Relaxed point defects in CaGaAlGe (P-3m1)

Each is one defect in a periodic cell, named by the atoms that it adds and removes. Nearby atoms may have rearranged, and its site needn't be the most stable one. Unless it was free, the lattice is the bulk crystal's, which may come from another functional.

One Ca vacancy (Al14Ca13Ga14Ge14), relaxed in r2SCAN:
55
Lattice="-2.0993 -10.9083 0 10.4966 3.6361 0 -4.1986 -7.2722 11.5614" pbc="T T T"
Ga 2.097 -6.059 0.009
Ga 6.296 -1.212 0.024
Ca -0.009 -7.284 2.238
Ca 4.212 -7.271 2.238
Ca 6.304 -3.656 2.235
Ca 2.09 -3.623 2.237
Ca 4.173 0.002 2.235
Ca 8.407 0.017 2.234
Ge -0.017 -9.698 4.037
Ge 6.304 -6.067 4.038
Ge -0.001 -2.409 4.031
Ge 4.192 -9.694 4.07
Ge -2.098 -6.06 4.071
Ge 2.099 -6.06 4.09
Ge 4.194 -2.427 4.071
Al -0.03 -12.101 4.799
Al -2.106 -8.514 4.803
Al 6.323 -8.471 4.799
Al 6.295 -1.212 4.837
Al 2.076 -8.495 4.857
Al 4.216 -4.858 4.859
Al -0.001 -4.824 4.854
Al -2.1 -13.347 6.65
Al 0.01 -9.685 6.655
Al 4.204 -9.688 6.682
Al -2.097 -6.071 6.683
Al 2.101 -6.058 6.701
Al 6.282 -6.05 6.656
Al 4.187 -2.423 6.683
Ge -0.008 -12.116 7.443
Ge 6.303 -8.48 7.444
Ge 4.197 -12.12 7.464
Ge -2.102 -8.489 7.457
Ge 2.107 -8.482 7.496
Ge -0.004 -4.855 7.489
Ge 4.192 -4.84 7.504
Ca -4.196 -14.529 9.304
Ca -0.02 -14.529 9.311
Ca -2.1 -10.916 9.295
Ca 2.086 -10.909 9.306
Ca 0 -7.283 9.313
Ca 4.21 -7.278 9.313
Ca 6.304 -3.638 9.329
Ga 4.195 -12.123 11.545
Ga -0.006 -9.696 11.535
Ga 4.199 -9.7 11.533
Ga -2.105 -8.481 11.549
Ga 2.099 -6.056 11.534
Ga 4.2 -4.846 11.546
Ga -4.211 -16.971 11.554
Ga -2.111 -15.759 11.554
Ga 2.105 -13.338 11.556
Ga -4.198 -12.11 11.554
Ga 0.005 -12.125 11.553
Ga -4.198 -9.686 11.556

One Ga vacancy (Al14Ca14Ga13Ge14), relaxed in r2SCAN:
55
Lattice="-2.0993 -10.9083 0 10.4966 3.6361 0 -4.1986 -7.2722 11.5614" pbc="T T T"
Ga 2.045 -8.508 0.037
Ga -0.008 -4.904 0.03
Ga 4.252 -4.826 0.03
Ga 2.054 -1.176 0.025
Ga 6.346 -1.247 0.033
Ga 8.402 2.483 0.036
Ca -2.105 -10.931 2.219
Ca 0.022 -7.263 2.221
Ca 4.213 -7.259 2.218
Ca 2.102 -3.635 2.207
Ca 6.28 -3.618 2.222
Ca 4.177 0.005 2.218
Ca 8.404 -0.02 2.219
Ge -0.009 -9.69 4.076
Ge 4.198 -9.699 4.075
Ge -2.101 -6.066 4.088
Ge 2.104 -6.057 4.077
Ge 6.303 -6.056 4.074
Ge 0.003 -2.429 4.075
Ge 4.198 -2.419 4.087
Al -0.003 -12.116 4.857
Al -2.102 -8.485 4.875
Al 2.097 -8.484 4.853
Al 6.299 -8.484 4.851
Al 0.002 -4.85 4.859
Al 4.202 -4.847 4.859
Al 6.298 -1.211 4.865
Al -2.097 -13.333 6.699
Al -0.006 -9.693 6.705
Al 4.198 -9.694 6.701
Al -2.097 -6.065 6.715
Al 2.101 -6.06 6.702
Al 6.302 -6.06 6.703
Al 4.197 -2.425 6.71
Ge -0.002 -12.115 7.476
Ge 4.2 -12.12 7.501
Ge -2.103 -8.487 7.493
Ge 2.095 -8.484 7.475
Ge 6.301 -8.484 7.471
Ge 4.201 -4.853 7.478
Ge 0.004 -4.847 7.479
Ca -4.191 -14.545 9.34
Ca 0.007 -14.529 9.338
Ca 2.099 -10.901 9.34
Ca -0.015 -7.274 9.34
Ca 4.208 -7.288 9.338
Ca 6.292 -3.639 9.342
Ca -2.099 -10.91 9.355
Ga -4.341 -16.898 11.524
Ga -2.053 -13.346 11.531
Ga 2.23 -13.243 11.52
Ga 4.211 -9.854 11.526
Ga -4.235 -9.729 11.532
Ga -0.009 -9.649 11.535
Ga 2.098 -6.06 11.524

One Al vacancy (Al13Ca14Ga14Ge14), relaxed in r2SCAN:
55
Lattice="-2.0993 -10.9083 0 10.4966 3.6361 0 -4.1986 -7.2722 11.5614" pbc="T T T"
Ga 0.002 -9.682 0.005
Ga 2.099 -8.477 0.009
Ga -0.003 -4.847 0.002
Ga -0.011 -2.424 0.017
Ga 4.211 -2.428 0.02
Ga 6.302 -1.208 0.007
Ga 8.395 2.427 0.008
Ca 2.098 -3.642 2.248
Ca -2.107 -10.85 2.265
Ca -0.045 -7.288 2.271
Ca 4.2 -7.254 2.269
Ca 6.34 -3.662 2.271
Ca 4.194 0.004 2.27
Ca 8.404 -0.005 2.276
Ge -0.061 -9.654 4.097
Ge 4.196 -9.689 4.077
Ge -2.106 -6.12 4.102
Ge 2.058 -6.052 4.081
Ge 6.355 -6.026 4.101
Ge 4.212 -2.454 4.079
Ge 0.023 -2.384 4.079
Al 0.044 -12.063 4.824
Al 2.063 -8.508 4.823
Al 6.287 -8.436 4.825
Al 4.218 -4.909 4.828
Al -0.07 -4.828 4.828
Al 6.337 -1.218 4.823
Al -0.078 -9.65 6.644
Al -2.1 -6.155 6.64
Al 6.383 -6.012 6.64
Al -2.092 -13.323 6.682
Al 4.199 -9.695 6.673
Al 2.089 -6.054 6.678
Al 4.201 -2.433 6.684
Ge 4.209 -12.126 7.45
Ge 2.088 -8.488 7.448
Ge 6.299 -8.469 7.448
Ge 0.007 -12.103 7.453
Ge 4.21 -4.863 7.452
Ge -0.017 -4.848 7.451
Ge -2.094 -8.486 7.617
Ca -4.197 -14.546 9.285
Ca 0 -14.545 9.287
Ca -2.102 -10.927 9.321
Ca 2.092 -10.899 9.286
Ca 0.019 -7.258 9.321
Ca 4.204 -7.268 9.288
Ca 6.282 -3.628 9.316
Ga 2.098 -13.33 11.534
Ga 4.196 -12.114 11.532
Ga 4.197 -9.691 11.547
Ga -2.099 -8.481 11.508
Ga -2.102 -13.331 11.551
Ga 0.002 -12.12 11.559
Ga 2.1 -6.055 11.555

One Ge vacancy (Al14Ca14Ga14Ge13), relaxed in r2SCAN:
55
Lattice="-2.0993 -10.9083 0 10.4966 3.6361 0 -4.1986 -7.2722 11.5614" pbc="T T T"
Ga 2.104 -8.487 0.04
Ga 6.293 -6.055 0.001
Ga 0.002 -4.855 0.026
Ga 4.196 -4.851 0.036
Ga 8.394 -4.846 0.017
Ga 6.304 -1.211 0.029
Ga 8.399 2.427 0.04
Ca -2.094 -10.905 2.18
Ca -0.002 -7.279 2.191
Ca 4.197 -7.276 2.191
Ca 2.098 -3.63 2.178
Ca 6.302 -3.637 2.19
Ca 4.201 -0.006 2.172
Ca 8.399 0.006 2.183
Ge -0.054 -9.667 4.113
Ge 4.199 -9.699 4.086
Ge -2.096 -6.127 4.123
Ge 2.117 -6.062 4.076
Ge 6.362 -6.028 4.122
Ge -0.006 -2.434 4.067
Ge 4.194 -2.409 4.066
Al -0.01 -12.122 4.865
Al 2.097 -8.484 4.867
Al 6.302 -8.484 4.868
Al 0.01 -4.858 4.865
Al 4.206 -4.837 4.864
Al 6.3 -1.217 4.867
Al -2.094 -8.486 5.207
Al -2.103 -13.347 6.681
Al 0.045 -9.727 6.691
Al 4.198 -9.698 6.686
Al 2.116 -6.058 6.682
Al 6.248 -6.091 6.692
Al -2.097 -6 6.692
Al 4.188 -2.413 6.68
Ge -0.022 -12.133 7.485
Ge 4.179 -12.127 7.488
Ge 2.102 -8.469 7.487
Ge 6.311 -8.501 7.487
Ge 0.023 -4.861 7.487
Ge 4.202 -4.823 7.485
Ca -4.193 -14.568 9.377
Ca 0.003 -14.547 9.385
Ca -2.101 -10.964 9.401
Ca 2.08 -10.901 9.377
Ca 4.215 -7.26 9.376
Ca 0.051 -7.245 9.402
Ca 6.249 -3.607 9.404
Ga -4.197 -16.968 11.502
Ga -2.1 -13.34 11.55
Ga -4.197 -9.697 11.487
Ga 0.001 -9.696 11.489
Ga -2.098 -8.486 11.471
Ga 2.108 -6.058 11.55
Ga 4.2 -9.696 11.56
